Relaxed surfaces of Sc2Hf2N3 (C2/m)

Miller indices refer to the conventional cell with roughly a = 10.7 Å, b = 3.2 Å, c = 5.6 Å, beta = 100.5°. A slab's termination, or an adsorbate's site, needn't be the most stable one. Unless it was free, the lattice is the bulk crystal's, which may come from another functional.

A (310) slab (10 Hf, 15 N and 10 Sc atoms), relaxed in r2SCAN+rVV10:
35
Lattice="5.5114 0 0 -0.9839 7.0862 0 0 0 26.3198" pbc="T T F"
Sc 2.089 6.617 7.438
N 2.937 4.756 7.883
Hf 3.663 2.73 8.248
N 4.546 0.596 8.451
Hf 4.503 5.665 8.891
N -0.141 3.595 9.078
Sc 0.794 1.625 9.302
Sc 1.761 4.519 9.754
N 2.722 2.53 10.137
Hf 3.664 0.512 10.522
N 3.557 5.549 10.807
Hf 4.468 3.504 11.14
N -0.106 1.483 11.405
Sc -0.19 6.594 11.783
Sc 1.797 2.358 12.157
N 2.694 0.371 12.551
Hf 2.647 5.424 12.845
N 3.544 3.391 13.16
Hf 4.441 1.359 13.475
N 4.393 6.412 13.769
Sc -0.222 4.425 14.163
Sc 1.766 0.189 14.537
N 1.682 5.3 14.915
Hf 2.619 3.279 15.18
N 3.531 1.233 15.513
Hf 3.423 6.271 15.798
N 4.365 4.253 16.183
Sc -0.185 2.264 16.566
Sc 0.782 5.157 17.018
N 1.717 3.188 17.242
Hf 2.584 1.117 17.429
N 2.541 6.187 17.869
Hf 3.424 4.053 18.072
N 4.15 2.027 18.436
Sc 4.998 0.166 18.882

A (401) slab (10 Hf, 15 N and 10 Sc atoms), relaxed in r2SCAN+rVV10 with the first 14 atoms held:
35
Lattice="3.1916 0 0 1.5958 13.0941 0 0 0 26.3922" pbc="T T F"
Hf 3.192 3.394 11.254
N 3.192 7.386 11.539
Sc 3.192 11.166 11.898
N 1.596 2.067 12.097
Sc 1.596 6.062 12.295
N 1.596 9.841 12.654
Hf 3.192 0.74 12.939
Hf 3.192 8.448 13.453
N 3.192 12.44 13.738
Sc 1.596 3.126 14.097
N 1.596 7.121 14.296
Sc 1.596 11.115 14.494
N 3.192 1.801 14.853
Hf 3.192 5.794 15.138
Sc 3.192 0.969 7.583
N 3.192 12.773 8.281
Hf 1.596 3.629 8.551
Hf 1.596 11.511 9.204
N 3.192 2.291 9.359
Sc 3.192 6.123 9.687
N 3.192 10.114 9.856
Sc 1.596 1.006 10.128
N 1.596 4.781 10.471
Hf 1.596 8.841 10.691
Hf 1.596 0.351 15.7
N 1.596 4.408 15.933
Sc 1.596 8.179 16.255
N 1.596 12.17 16.543
Sc 3.192 3.058 16.787
N 3.192 6.92 17.019
Hf 3.192 10.791 17.188
Hf 1.596 5.39 17.972
N 1.596 9.494 18.098
N 3.192 4.248 18.417
Sc 3.192 8.23 18.792

A (11-1) slab (16 Hf, 24 N and 16 Sc atoms), relaxed in r2SCAN+rVV10:
56
Lattice="5.5506 0 0 -1.7616 12.1609 0 0 0 25.8914" pbc="T T F"
N -1.55 12.078 7.756
Sc -0.759 10.268 8.072
Sc 2.967 4.122 8.153
Hf 1.781 1.053 8.318
Hf 3.755 7.187 8.358
N 3.673 2.231 8.887
N 4.64 5.317 8.865
N -0.02 8.259 8.897
N 0.971 11.402 8.915
Hf 4.568 0.347 9.386
Sc -0.081 3.353 9.547
Hf 0.906 6.417 9.514
Sc 1.751 9.389 9.516
N 0.914 1.387 10.19
N 2.799 7.479 10.198
Sc 3.788 5.539 10.895
Sc 0.155 11.63 10.934
Hf 2.767 2.479 10.97
Hf -0.92 8.558 10.958
N 3.707 0.587 11.55
N 4.607 3.586 11.592
N 0.058 6.663 11.555
N 0.943 9.676 11.587
Hf -0.012 1.72 12.221
Hf 1.887 7.809 12.214
Sc 0.813 4.698 12.311
Sc 2.721 10.786 12.298
N 1.831 2.773 12.94
N 3.734 8.865 12.952
Sc 2.844 0.852 13.593
Sc -0.799 6.94 13.581
Hf 3.678 3.829 13.678
Hf 0.026 9.917 13.67
N 4.621 1.962 14.304
N -0.044 4.975 14.336
N 0.957 8.051 14.3
N 1.858 11.051 14.342
Hf 0.934 3.08 14.933
Hf 2.797 9.159 14.922
Sc 5.41 0.008 14.957
Sc 1.777 6.099 14.996
N 2.766 4.159 15.693
N -0.9 10.25 15.702
Sc 0.096 8.285 16.344
Sc 3.814 2.249 16.376
Hf 4.658 5.221 16.377
Hf 0.997 11.29 16.505
N 4.594 0.236 16.976
N 0.034 3.379 16.995
N 0.925 6.32 17.026
N 1.892 9.407 17.005
Hf 1.809 4.451 17.533
Hf 3.784 10.584 17.573
Sc 2.598 7.516 17.738
Sc 0.773 1.37 17.82
N -0.198 11.721 18.135

A (20-3) slab (12 Hf, 18 N and 12 Sc atoms), relaxed in r2SCAN+rVV10:
42
Lattice="3.1916 0 0 1.5958 15.8811 0 0 0 27.1027" pbc="T T F"
Sc 1.596 6.622 7.588
Hf 3.192 3.886 8.147
N 3.192 7.705 8.594
N 1.596 5.017 9.107
Sc 3.192 11.665 9.332
N 3.192 2.5 9.61
Hf 1.596 8.872 9.696
Hf 3.192 6.18 10.167
N 1.596 12.69 10.384
Sc 1.596 3.404 10.663
N 3.192 10.009 10.797
Sc 3.192 0.858 10.987
N 1.596 7.326 11.279
Hf 3.192 13.853 11.483
Hf 1.596 11.116 11.91
N 1.596 1.865 12.23
Sc 3.192 8.341 12.356
N 1.596 14.991 12.586
Sc 1.596 5.8 12.987
N 3.192 12.282 13.024
Hf 3.192 2.978 13.477
Hf 1.596 0.243 13.626
N 3.192 6.82 14.079
Sc 1.596 13.302 14.116
N 1.596 4.111 14.516
Sc 3.192 10.761 14.747
N 3.192 1.356 14.873
Hf 1.596 7.986 15.193
Hf 3.192 5.249 15.62
N 1.596 11.776 15.823
Sc 1.596 2.363 16.116
N 3.192 9.093 16.305
Sc 1.596 15.698 16.44
N 1.596 6.412 16.719
Hf 3.192 12.922 16.936
Hf 1.596 10.23 17.407
N 1.596 0.721 17.493
Sc 3.192 7.437 17.771
N 1.596 14.085 17.995
N 3.192 11.397 18.509
Hf 3.192 15.216 18.956
Sc 1.596 12.48 19.515

A (601) slab (14 Hf, 21 N and 14 Sc atoms), relaxed in r2SCAN+rVV10 with the first 21 atoms held:
49
Lattice="3.1916 0 0 1.5958 18.2805 0 0 0 27.3176" pbc="T T F"
Hf 1.596 9.347 11.646
N 1.596 5.349 11.843
Sc 1.596 1.553 11.942
N 3.192 15.844 12.225
Sc 3.192 11.855 12.509
N 3.192 8.059 12.607
Hf 3.192 4.061 12.805
Hf 1.596 14.628 13.221
N 1.596 10.631 13.419
Sc 1.596 6.835 13.517
N 1.596 2.845 13.8
Sc 3.192 17.136 14.084
N 3.192 13.341 14.182
Hf 3.192 9.343 14.38
Hf 3.192 1.629 14.796
N 1.596 15.912 14.994
Sc 1.596 12.116 15.092
N 1.596 8.127 15.376
Sc 1.596 4.138 15.659
N 1.596 0.342 15.757
Hf 3.192 14.624 15.955
N 1.596 18.151 7.797
Sc 1.596 14.152 7.9
Hf 3.192 17.071 8.368
N 3.192 12.963 8.742
Sc 3.192 1.264 9.256
N 3.192 5.201 9.363
N 1.596 15.658 9.501
Hf 1.596 11.762 9.763
Hf 1.596 4.139 9.958
N 1.596 0.025 10.277
Sc 3.192 14.497 10.42
N 3.192 10.518 10.617
Sc 3.192 6.591 10.832
N 3.192 2.727 11.117
Hf 1.596 17.003 11.203
Hf 3.192 6.899 16.41
N 3.192 2.932 16.548
Sc 1.596 17.393 16.686
N 1.596 13.44 16.968
Sc 1.596 9.437 17.196
N 1.596 5.643 17.341
Hf 1.596 1.678 17.505
Hf 3.192 12.152 17.806
N 3.192 8.257 18.123
Sc 3.192 4.391 18.27
N 1.596 11.001 18.861
Hf 1.596 7.037 19.097
Sc 3.192 9.793 19.712

A (11-1) slab (8 Hf, 12 N and 8 Sc atoms), relaxed in r2SCAN+rVV10 with the first 11 atoms held:
28
Lattice="5.5506 0 0 1.8945 6.0805 0 0 0 25.2538" pbc="T T F"
Hf 2.758 2.452 10.931
Sc 3.827 5.55 10.86
N 3.703 0.583 11.566
N 4.6 3.585 11.603
Hf 5.546 1.716 12.237
Sc 6.371 4.699 12.308
N 1.835 2.779 12.946
Sc 2.85 0.859 13.583
Hf 3.675 3.841 13.654
N 4.621 1.972 14.289
N 5.517 4.974 14.325
N 2.125 5.97 7.742
Sc 2.927 4.156 8.048
Hf 1.793 1.05 8.282
N 3.69 2.196 8.886
N 4.654 5.306 8.884
Hf 4.588 0.328 9.372
Sc 5.434 3.319 9.534
N 0.918 1.382 10.161
Hf 6.474 3.085 14.924
Sc 5.434 0.025 14.996
N 2.762 4.167 15.677
Sc 3.779 2.24 16.359
Hf 4.664 5.22 16.378
N 4.584 0.24 17.026
N 5.572 3.361 17.002
Hf 1.813 4.454 17.523
Sc 0.722 1.424 17.726
